Relaxed crystal structures

Mn3Ni12Cu (P4/mmm), relaxed in r2SCAN:
{"group": "P4/mmm", "cell": {"a": 3.533, "c": 14.149}, "sites": [["Mn", "1a", 0, 0, 0], ["Mn", "2g", 0, 0, 0.2514], ["Ni", "1c", 0.5, 0.5, 0], ["Ni", "1d", 0.5, 0.5, 0.5], ["Ni", "2h", 0.5, 0.5, 0.252], ["Ni", "4i", 0, 0.5, 0.1258], ["Ni", "4i", 0, 0.5, 0.3775], ["Cu", "1b", 0, 0, 0.5]]}

Cu2MnTe2 (R-3m), relaxed in r2SCAN:
{"group": "R-3m", "cell": {"a": 4.239, "c": 20.612}, "sites": [["Mn", "3a", 0, 0, 0], ["Cu", "6c", 0, 0, 0.1303], ["Te", "6c", 0, 0, 0.2556]]}
